Relaxed structures: P63mc GaN(0001)A on Pbam Ca2SnO4(010)

4 cells of GaN(0001)A on 2 of Ca2SnO4(010), with [2-1-10] along [001]; the film is strained by +4.3% and +2.7% in the plane and −1.6% along its normal. The learned potential PET-MAD placed the film on the substrate, for up to three pairs of terminations. DFT then relaxed up to 6 Å on each side of the interface, with the rest of the substrate held and the rest of the film rigid, and the same atoms of each slab alone.

The interface (16 Ca, 36 Ga, 36 N, 32 O and 8 Sn atoms), relaxed in r2SCAN+rVV10:
128
Lattice="-6.5358 0 0 -3.2679 -5.7479 0 0 0 56" pbc="T T F"
O -6.536 -4.664 6.723
O -3.268 -4.664 6.723
Sn -4.903 -0.036 7.335
Sn -1.635 -0.036 7.335
O -6.536 -1.327 7.702
O -3.268 -1.327 7.702
Ca -6.536 -3.281 8.905
Ca -3.268 -3.281 8.905
O -8.171 -4.953 9.159
O -4.904 -4.953 9.159
O -4.904 -2.093 10.171
O -1.636 -2.093 10.171
Ca -6.537 -0.406 10.357
Ca -3.269 -0.406 10.357
O -6.536 -4.179 11.603
O -3.268 -4.179 11.603
Sn -4.902 -2.874 12.045
Sn -1.634 -2.874 12.045
O -6.536 -1.569 12.52
O -3.268 -1.569 12.52
Ca -6.536 -5.345 13.803
Ca -3.268 -5.345 13.803
O -8.17 -3.66 13.915
O -4.902 -3.66 13.915
O -4.902 -0.786 15.014
O -1.634 -0.786 15.014
Ca -6.536 -2.471 15.126
Ca -3.268 -2.471 15.126
O -6.536 -4.443 16.409
O -3.268 -4.443 16.409
Sn -4.902 0 16.885
Sn -1.634 0 16.885
O -6.536 -1.305 17.36
O -3.268 -1.305 17.36
Ca -6.536 -3.277 18.643
Ca -3.268 -3.277 18.643
O -8.17 -4.962 18.755
O -4.902 -4.962 18.755
O -4.89 -2.099 19.843
O -1.646 -2.099 19.843
Ca -6.536 -0.402 19.947
Ca -3.268 -0.413 19.938
O -6.536 -4.175 21.243
O -3.268 -4.152 21.273
Sn -8.154 -2.855 21.727
Sn -4.919 -2.855 21.727
O -6.536 -1.533 22.068
O -3.268 -1.533 22.185
Ca -3.268 -5.426 23.448
Ca -6.536 -5.228 23.376
O -8.16 -3.601 23.636
O -4.913 -3.601 23.636
Ca -3.268 -2.22 24.458
O -4.883 -0.613 24.638
O -1.653 -0.613 24.639
Ca -6.536 -2.763 25.453
Ga -4.834 -0.249 26.462
Ga -1.703 -0.247 26.461
N -6.537 -5.005 26.943
N -3.269 -5.095 27.028
N -4.841 -2.134 27.028
N -1.702 -2.134 27.029
Ga -3.272 -3.173 27.133
Ga -6.539 -5.005 28.865
Ga -3.271 -5.132 29.027
Ga -4.972 -2.147 28.954
Ga -1.572 -2.147 28.956
N -3.271 -3.164 29.497
N -6.54 -3.14 29.573
N -4.888 -0.264 29.562
N -1.654 -0.264 29.562
Ga -6.539 -3.139 31.506
Ga -3.271 -3.139 31.506
Ga -4.905 -0.266 31.506
Ga -1.637 -0.266 31.506
N -6.539 -5.046 32.094
N -3.271 -5.046 32.094
N -4.905 -2.172 32.094
N -1.637 -2.172 32.094
Ga -6.54 -5.051 34.056
Ga -3.272 -5.051 34.056
Ga -4.906 -2.177 34.056
Ga -1.638 -2.177 34.056
N -6.539 -3.144 34.644
N -3.271 -3.144 34.644
N -4.905 -0.27 34.644
N -1.637 -0.27 34.644
Ga -6.539 -3.139 36.604
Ga -3.271 -3.139 36.604
Ga -4.905 -0.266 36.604
Ga -1.637 -0.266 36.604
N -6.539 -5.046 37.192
N -3.271 -5.046 37.192
N -4.905 -2.172 37.192
N -1.637 -2.172 37.192
Ga -6.54 -5.051 39.153
Ga -3.272 -5.051 39.153
Ga -4.906 -2.177 39.153
Ga -1.638 -2.177 39.153
N -6.539 -3.144 39.742
N -3.271 -3.144 39.742
N -4.905 -0.27 39.742
N -1.637 -0.27 39.742
Ga -6.539 -3.139 41.702
Ga -3.271 -3.139 41.702
Ga -4.905 -0.266 41.702
Ga -1.637 -0.266 41.702
N -6.539 -5.046 42.29
N -3.271 -5.046 42.29
N -4.905 -2.172 42.29
N -1.637 -2.172 42.29
Ga -6.535 -5.054 44.283
Ga -3.276 -5.054 44.283
Ga -4.905 -2.177 44.255
Ga -1.638 -2.172 44.283
N -6.529 -3.139 44.793
N -3.282 -3.139 44.795
N -4.906 -0.284 44.793
N -1.638 -0.272 44.784
Ga -6.579 -3.164 46.802
Ga -3.232 -3.163 46.804
Ga -1.636 -0.265 46.841
Ga -4.904 -0.217 46.801
N -6.534 -5.048 47.172
N -3.274 -5.048 47.174
N -1.638 -2.167 47.172
N -4.905 -2.174 47.356
Ga -4.91 -2.147 49.281

The strained slab of P63mc GaN(0001)A alone (36 Ga and 36 N atoms), relaxed in r2SCAN+rVV10:
72
Lattice="-6.5358 0 0 -3.2679 -5.7479 0 0 0 35.84" pbc="T T F"
Ga -3.273 -3.083 6.662
Ga -4.857 -0.29 6.666
Ga -1.685 -0.287 6.666
N -6.54 -5.095 6.893
N -3.271 -5.042 6.874
N -4.864 -2.138 6.894
N -1.683 -2.137 6.894
Ga -6.54 -5 8.827
Ga -4.945 -2.193 8.826
Ga -1.599 -2.193 8.827
Ga -3.272 -5.044 8.946
N -3.272 -3.143 9.437
N -4.91 -0.261 9.439
N -1.634 -0.261 9.439
N -6.54 -3.139 9.467
Ga -6.54 -3.132 11.408
Ga -3.272 -3.132 11.408
Ga -4.906 -0.258 11.408
Ga -1.638 -0.258 11.408
N -6.54 -5.038 11.996
N -3.272 -5.038 11.996
N -4.906 -2.164 11.996
N -1.638 -2.164 11.996
Ga -6.54 -5.043 13.957
Ga -3.272 -5.043 13.957
Ga -4.906 -2.169 13.957
Ga -1.639 -2.169 13.957
N -6.54 -3.137 14.546
N -3.272 -3.137 14.546
N -4.906 -0.263 14.546
N -1.638 -0.263 14.546
Ga -6.54 -3.132 16.506
Ga -3.272 -3.132 16.506
Ga -4.906 -0.258 16.506
Ga -1.638 -0.258 16.506
N -6.54 -5.038 17.094
N -3.272 -5.038 17.094
N -4.906 -2.164 17.094
N -1.638 -2.164 17.094
Ga -6.54 -5.043 19.055
Ga -3.272 -5.043 19.055
Ga -4.906 -2.169 19.055
Ga -1.639 -2.169 19.055
N -6.54 -3.137 19.644
N -3.272 -3.137 19.644
N -4.906 -0.263 19.644
N -1.638 -0.263 19.644
Ga -6.54 -3.132 21.604
Ga -3.272 -3.132 21.604
Ga -4.906 -0.258 21.604
Ga -1.638 -0.258 21.604
N -6.54 -5.038 22.192
N -3.272 -5.038 22.192
N -4.906 -2.164 22.192
N -1.638 -2.164 22.192
Ga -6.536 -5.046 24.184
Ga -3.277 -5.046 24.184
Ga -4.906 -2.17 24.157
Ga -1.639 -2.164 24.185
N -6.529 -3.132 24.695
N -3.283 -3.132 24.697
N -4.907 -0.276 24.695
N -1.638 -0.264 24.685
Ga -6.579 -3.156 26.704
Ga -3.232 -3.156 26.706
Ga -1.637 -0.258 26.742
Ga -4.904 -0.21 26.703
N -6.535 -5.04 27.073
N -3.275 -5.04 27.076
N -1.638 -2.159 27.074
N -4.906 -2.166 27.258
Ga -4.911 -2.14 29.183

The interface (16 Ca, 36 Ga, 36 N, 32 O and 8 Sn atoms), relaxed in r2SCAN+rVV10:
128
Lattice="-6.5358 0 0 -3.2679 -5.7479 0 0 0 56" pbc="T T F"
O -4.905 -1.869 6.695
O -1.637 -1.869 6.695
Ca -6.538 -0.511 6.931
Ca -3.27 -0.511 6.931
O -6.536 -4.233 8
O -3.268 -4.233 8
Sn -8.17 -2.897 8.43
Sn -4.902 -2.897 8.43
O -6.537 -1.609 9.011
O -3.268 -1.609 9.011
Ca -6.535 -5.338 10.252
Ca -3.267 -5.338 10.252
O -8.17 -3.673 10.312
O -4.902 -3.673 10.312
O -4.903 -0.788 11.429
O -1.635 -0.788 11.429
Ca -6.536 -2.471 11.525
Ca -3.268 -2.471 11.525
O -6.536 -4.443 12.809
O -3.268 -4.443 12.809
Sn -4.902 0 13.284
Sn -1.634 0 13.284
O -6.536 -1.305 13.759
O -3.268 -1.305 13.759
Ca -6.536 -3.277 15.043
Ca -3.268 -3.277 15.043
O -8.17 -4.962 15.154
O -4.902 -4.962 15.154
O -4.902 -2.088 16.254
O -1.634 -2.088 16.254
Ca -6.536 -0.403 16.365
Ca -3.268 -0.403 16.365
O -6.536 -4.179 17.649
O -3.268 -4.179 17.649
Sn -4.902 -2.874 18.124
Sn -1.634 -2.874 18.124
O -6.536 -1.569 18.599
O -3.268 -1.569 18.599
Ca -6.536 -5.357 19.896
Ca -3.268 -5.311 19.906
O -8.169 -3.652 19.985
O -4.902 -3.652 19.985
Ca -6.536 -2.422 21.077
O -4.874 -0.801 21.135
O -1.661 -0.801 21.135
Ca -3.268 -2.475 21.279
O -3.268 -4.527 22.27
O -6.536 -4.4 22.393
Sn -8.202 -5.665 22.967
Sn -4.869 -5.665 22.967
O -6.535 -1.218 23.487
O -3.268 -1.137 23.575
Ca -6.535 -3.257 24.331
O -8.255 -4.558 24.694
O -4.816 -4.559 24.694
Ca -3.267 -2.289 25.626
Ga -8.228 -4.994 26.504
Ga -4.842 -4.997 26.505
N -6.536 -3.981 27.034
Ga -6.537 -2.012 27.028
N -4.893 -1.115 27
N -1.645 -1.117 26.998
N -3.268 -4.123 27.123
Ga -6.536 -4.042 29.025
Ga -3.269 -4.019 28.987
Ga -4.828 -1.119 28.971
Ga -1.71 -1.12 28.97
N -6.537 -2.093 29.522
N -8.156 -4.987 29.602
N -4.918 -4.988 29.602
N -3.269 -2.118 29.605
Ga -8.171 -4.975 31.541
Ga -4.903 -4.975 31.541
Ga -6.537 -2.101 31.541
Ga -3.269 -2.101 31.541
N -6.537 -4.008 32.129
N -3.269 -4.008 32.129
N -4.903 -1.134 32.129
N -1.635 -1.134 32.129
Ga -6.537 -4.013 34.09
Ga -3.269 -4.013 34.09
Ga -4.903 -1.139 34.09
Ga -1.635 -1.139 34.09
N -8.171 -4.98 34.679
N -4.903 -4.98 34.679
N -6.537 -2.106 34.679
N -3.269 -2.106 34.679
Ga -8.171 -4.975 36.639
Ga -4.903 -4.975 36.639
Ga -6.537 -2.101 36.639
Ga -3.269 -2.101 36.639
N -6.537 -4.008 37.227
N -3.269 -4.008 37.227
N -4.903 -1.134 37.227
N -1.635 -1.134 37.227
Ga -6.537 -4.013 39.188
Ga -3.269 -4.013 39.188
Ga -4.903 -1.139 39.188
Ga -1.635 -1.139 39.188
N -8.171 -4.98 39.777
N -4.903 -4.98 39.777
N -6.537 -2.106 39.777
N -3.269 -2.106 39.777
Ga -8.171 -4.975 41.737
Ga -4.903 -4.975 41.737
Ga -6.537 -2.101 41.737
Ga -3.269 -2.101 41.737
N -6.537 -4.008 42.325
N -3.269 -4.008 42.325
N -4.903 -1.134 42.325
N -1.635 -1.134 42.325
Ga -6.542 -4.016 44.317
Ga -3.265 -4.016 44.317
Ga -4.904 -1.134 44.318
Ga -1.635 -1.139 44.29
N -8.171 -4.981 44.818
N -4.904 -4.994 44.828
N -6.548 -2.101 44.829
N -3.258 -2.101 44.828
Ga -4.901 -4.927 46.835
Ga -6.497 -2.125 46.839
Ga -3.308 -2.126 46.837
Ga -8.17 -4.975 46.875
N -6.54 -4.01 47.209
N -3.264 -4.01 47.206
N -4.903 -1.129 47.207
N -1.635 -1.136 47.391
Ga -1.64 -1.109 49.316

The interface (16 Ca, 36 Ga, 36 N, 32 O and 8 Sn atoms), relaxed in r2SCAN+rVV10:
128
Lattice="-6.5358 0 0 -3.2679 -5.7479 0 0 0 56" pbc="T T F"
O -8.17 -5.042 7.426
O -4.902 -5.042 7.426
Ca -6.535 -3.573 7.429
Ca -3.267 -3.573 7.429
O -4.902 -2.159 8.406
O -1.634 -2.159 8.406
Ca -6.535 -0.454 8.554
Ca -3.267 -0.454 8.554
O -6.537 -4.192 9.874
O -3.269 -4.192 9.874
Sn -8.17 -2.888 10.31
Sn -4.902 -2.888 10.31
O -6.536 -1.583 10.784
O -3.268 -1.583 10.784
Ca -6.536 -5.345 12.067
Ca -3.268 -5.345 12.067
O -8.17 -3.66 12.179
O -4.902 -3.66 12.179
O -4.902 -0.786 13.278
O -1.634 -0.786 13.278
Ca -6.536 -2.471 13.39
Ca -3.268 -2.471 13.39
O -6.536 -4.443 14.673
O -3.268 -4.443 14.673
Sn -4.902 0 15.149
Sn -1.634 0 15.149
O -6.536 -1.305 15.624
O -3.268 -1.305 15.624
Ca -6.536 -3.277 16.907
Ca -3.268 -3.277 16.907
O -8.17 -4.962 17.019
O -4.902 -4.962 17.019
O -4.902 -2.088 18.118
O -1.634 -2.088 18.118
Ca -6.536 -0.403 18.23
Ca -3.268 -0.403 18.23
O -6.536 -4.179 19.514
O -3.268 -4.179 19.514
Sn -4.902 -2.874 19.989
Sn -1.634 -2.874 19.989
O -6.536 -1.562 20.476
O -3.268 -1.563 20.479
Ca -3.264 -5.351 21.756
Ca -6.541 -5.348 21.753
O -8.17 -3.648 21.816
O -4.902 -3.69 21.853
O -4.905 -0.961 23.035
Ca -6.563 -2.49 23.119
Ca -3.241 -2.486 23.105
O -1.632 -0.772 23.268
O -6.724 -4.517 23.958
O -3.08 -4.507 23.965
Sn -8.172 -5.665 24.715
Sn -4.903 -5.142 24.798
N -4.916 -3.32 25.691
O -6.527 -0.506 25.873
O -3.284 -0.507 25.871
Ga -4.906 -3.384 27.514
Ga -6.561 -0.514 27.718
Ga -3.25 -0.514 27.717
Ga -8.173 -3.362 28.045
N -8.173 -5.285 28.294
N -4.906 -5.294 28.298
N -6.531 -2.408 28.314
N -3.28 -2.409 28.312
Ga -4.906 -5.286 30.234
Ga -8.174 -5.311 30.286
Ga -6.512 -2.409 30.277
Ga -3.3 -2.41 30.276
N -8.174 -3.385 30.829
N -4.906 -3.389 30.859
N -6.539 -0.508 30.852
N -3.273 -0.509 30.852
Ga -8.174 -3.38 32.809
Ga -4.906 -3.38 32.809
Ga -6.54 -0.506 32.809
Ga -3.272 -0.506 32.809
N -8.174 -5.287 33.397
N -4.907 -5.287 33.397
N -6.54 -2.413 33.397
N -3.272 -2.413 33.397
Ga -8.175 -5.292 35.358
Ga -4.907 -5.292 35.358
Ga -6.541 -2.418 35.358
Ga -3.273 -2.418 35.358
N -8.174 -3.385 35.947
N -4.906 -3.385 35.947
N -6.54 -0.511 35.947
N -3.272 -0.511 35.947
Ga -8.174 -3.38 37.907
Ga -4.906 -3.38 37.907
Ga -6.54 -0.506 37.907
Ga -3.272 -0.506 37.907
N -8.174 -5.287 38.495
N -4.907 -5.287 38.495
N -6.54 -2.413 38.495
N -3.272 -2.413 38.495
Ga -8.175 -5.292 40.456
Ga -4.907 -5.292 40.456
Ga -6.541 -2.418 40.456
Ga -3.273 -2.418 40.456
N -8.174 -3.385 41.045
N -4.906 -3.385 41.045
N -6.54 -0.511 41.045
N -3.272 -0.511 41.045
Ga -8.174 -3.38 43.005
Ga -4.906 -3.38 43.005
Ga -6.54 -0.506 43.005
Ga -3.272 -0.506 43.005
N -8.174 -5.287 43.593
N -4.907 -5.287 43.593
N -6.54 -2.413 43.593
N -3.272 -2.413 43.593
Ga -8.175 -5.258 45.547
Ga -4.906 -5.292 45.546
Ga -6.57 -2.436 45.545
Ga -3.242 -2.436 45.545
N -8.173 -3.388 46.106
N -4.905 -3.405 46.138
N -6.556 -0.501 46.138
N -3.256 -0.501 46.136
Ga -8.171 -3.384 48.123
Ga -4.906 -3.079 48.059
Ga -6.283 -0.658 48.06
Ga -3.523 -0.66 48.059
N -8.17 -5.266 48.603
N -6.565 -2.425 48.606
N -3.244 -2.427 48.604

The strained slab of P63mc GaN(0001)A alone (36 Ga and 36 N atoms), relaxed in r2SCAN+rVV10:
72
Lattice="-6.5358 0 0 -3.2679 -5.7479 0 0 0 35.84" pbc="T T F"
N -4.908 -1.456 6.861
Ga -4.907 -3.135 7.921
Ga -6.355 -0.62 7.926
Ga -3.46 -0.62 7.926
N -4.907 -5.3 8.334
Ga -8.175 -3.394 8.534
N -8.175 -5.244 8.746
N -6.588 -2.446 8.747
N -3.227 -2.446 8.748
Ga -4.907 -5.304 10.425
Ga -8.175 -5.324 10.678
Ga -6.522 -2.417 10.68
Ga -3.293 -2.417 10.68
N -8.175 -3.395 11.234
N -4.908 -3.422 11.198
N -6.564 -0.509 11.198
N -3.251 -0.509 11.198
Ga -8.175 -3.39 13.164
Ga -4.907 -3.39 13.164
Ga -6.541 -0.516 13.164
Ga -3.273 -0.516 13.164
N -8.176 -5.296 13.752
N -4.908 -5.296 13.752
N -6.542 -2.422 13.752
N -3.274 -2.422 13.752
Ga -8.176 -5.301 15.713
Ga -4.908 -5.301 15.713
Ga -6.542 -2.427 15.713
Ga -3.274 -2.427 15.713
N -8.176 -3.395 16.302
N -4.908 -3.395 16.302
N -6.542 -0.521 16.302
N -3.274 -0.521 16.302
Ga -8.175 -3.39 18.262
Ga -4.907 -3.39 18.262
Ga -6.541 -0.516 18.262
Ga -3.273 -0.516 18.262
N -8.176 -5.296 18.85
N -4.908 -5.296 18.85
N -6.542 -2.422 18.85
N -3.274 -2.422 18.85
Ga -8.176 -5.301 20.811
Ga -4.908 -5.301 20.811
Ga -6.542 -2.427 20.811
Ga -3.274 -2.427 20.811
N -8.176 -3.395 21.4
N -4.908 -3.395 21.4
N -6.542 -0.521 21.4
N -3.274 -0.521 21.4
Ga -8.175 -3.39 23.36
Ga -4.907 -3.39 23.36
Ga -6.541 -0.516 23.36
Ga -3.273 -0.516 23.36
N -8.176 -5.296 23.948
N -4.908 -5.296 23.948
N -6.542 -2.422 23.948
N -3.274 -2.422 23.948
Ga -8.176 -5.267 25.902
Ga -4.907 -5.301 25.901
Ga -6.571 -2.445 25.901
Ga -3.243 -2.446 25.9
N -8.174 -3.397 26.462
N -4.907 -3.414 26.494
N -6.557 -0.511 26.494
N -3.257 -0.511 26.491
Ga -4.907 -3.088 28.414
Ga -6.285 -0.668 28.416
Ga -3.524 -0.669 28.415
Ga -8.173 -3.393 28.478
N -8.171 -5.275 28.959
N -6.566 -2.435 28.962
N -3.245 -2.436 28.959
